Relaxed structures from a DFT study of gaseous ZnI; name: zinc monoiodide

They can include metastable forms and fragments. An ion may have rearranged or come apart. Learned potentials proposed many of the starting structures.

The neutral form of ZnI (1 I and 1 Zn atoms, doublet), relaxed in ωB97X-D3(BJ):
2
pbc="F F F"
Zn -0.027 -0.438 -1.16
I 0.027 0.438 1.16

The cation of ZnI (1 I and 1 Zn atoms, charge +1, singlet), relaxed in ωB97X-D3(BJ):
2
pbc="F F F"
Zn -0.012 -0.433 -1.098
I 0.012 0.433 1.098

The anion of ZnI (1 I and 1 Zn atoms, charge -1, singlet), relaxed in ωB97X-D3(BJ):
2
pbc="F F F"
Zn -0.075 -0.516 -1.357
I 0.075 0.516 1.357
